Relaxed point defects in La4GaTe3 (P2/c)

Each is one defect in a periodic cell, named by the atoms that it adds and removes. Nearby atoms may have rearranged, and its site needn't be the most stable one. Unless it was free, the lattice is the bulk crystal's, which may come from another functional.

One Ga vacancy (Ga5La24Te18), relaxed in r2SCAN+rVV10:
47
Lattice="-2.6231 -9.1199 7.3989 7.9214 -9.1199 0.0082 18.5181 -18.2398 14.8225" pbc="T T T"
Te 3.331 -5.687 1.861
La 0.609 -5.826 3.604
La 8.446 -10.234 3.8
La 4.71 -8.092 3.785
Ga 5.965 -10.265 5.53
Te 5.95 -14.817 5.573
Te 9.902 -12.575 5.56
Te 1.993 -7.98 5.553
La 7.199 -17.214 7.334
La 7.216 -12.428 7.337
La 15.064 -17.178 7.433
La 3.314 -14.829 7.412
La 3.433 -10.183 7.422
La 11.295 -14.939 7.51
Te 8.564 -19.381 9.276
Te 16.526 -19.394 9.269
Ga 12.565 -17.087 9.264
Te 8.575 -14.82 9.258
Te 4.634 -12.566 9.258
Te 12.565 -12.553 9.264
La 13.833 -14.94 11.019
La 13.755 -19.306 11.129
La 10.067 -17.181 11.101
La 5.972 -14.818 11.107
La 17.907 -21.565 11.182
La 9.981 -21.53 11.209
Te 7.282 -17.086 12.946
Te 11.257 -23.934 12.951
Te 19.176 -23.927 12.971
Te 15.231 -21.675 12.979
Ga 11.25 -19.399 12.97
Ga 19.164 -19.383 12.997
Te 15.223 -17.082 12.983
La 20.446 -21.555 14.746
La 12.515 -21.534 14.725
La 16.679 -19.361 14.735
La 20.366 -26.3 14.832
La 8.746 -19.303 14.796
La 16.589 -24.052 14.908
Te 21.864 -28.494 16.661
Ga 17.862 -26.197 16.664
Te 13.902 -23.902 16.667
Te 17.865 -21.657 16.675
La 19.072 -28.422 18.499
La 15.365 -26.306 18.507
La 23.207 -30.664 18.626
Te 20.5 -30.795 20.364

One Te vacancy (Ga6La24Te17), relaxed in r2SCAN+rVV10:
47
Lattice="-2.6231 -9.1199 7.3989 7.9214 -9.1199 0.0082 18.5181 -18.2398 14.8225" pbc="T T T"
Te 3.307 -5.67 1.854
La 0.629 -5.83 3.631
La 8.456 -10.175 3.717
La 4.761 -8.057 3.697
Te 5.956 -14.806 5.566
Te 9.916 -12.57 5.561
Ga 5.949 -10.291 5.573
Te 2.012 -8.013 5.587
La 7.197 -12.421 7.339
La 7.149 -17.179 7.421
La 15.07 -17.179 7.421
La 3.485 -10.238 7.445
La 3.389 -14.904 7.524
La 11.287 -14.936 7.5
Te 8.602 -19.398 9.265
Te 16.526 -19.391 9.267
Ga 4.639 -17.058 9.264
Ga 12.563 -17.099 9.267
Te 8.6 -14.784 9.262
Te 12.558 -12.546 9.252
La 5.876 -14.874 10.965
La 13.835 -14.932 11.024
La 13.74 -19.329 11.098
La 10.053 -17.178 11.101
La 10.012 -21.542 11.183
La 17.902 -21.539 11.208
Ga 11.257 -19.406 12.945
Te 7.266 -17.039 12.923
Te 11.251 -23.924 12.961
Te 19.174 -23.927 12.969
Te 15.215 -21.683 12.965
Ga 19.174 -19.4 12.976
Te 15.216 -17.083 12.971
La 12.521 -21.538 14.717
La 20.446 -21.549 14.739
La 20.369 -26.294 14.835
La 8.736 -19.281 14.79
La 16.674 -19.302 14.812
La 16.59 -24.05 14.91
Te 21.827 -28.514 16.676
Ga 17.865 -26.2 16.667
Te 13.899 -23.908 16.667
Te 17.868 -21.679 16.685
La 19.055 -28.425 18.531
La 15.358 -26.3 18.52
La 23.204 -30.668 18.626
Te 20.512 -30.811 20.382
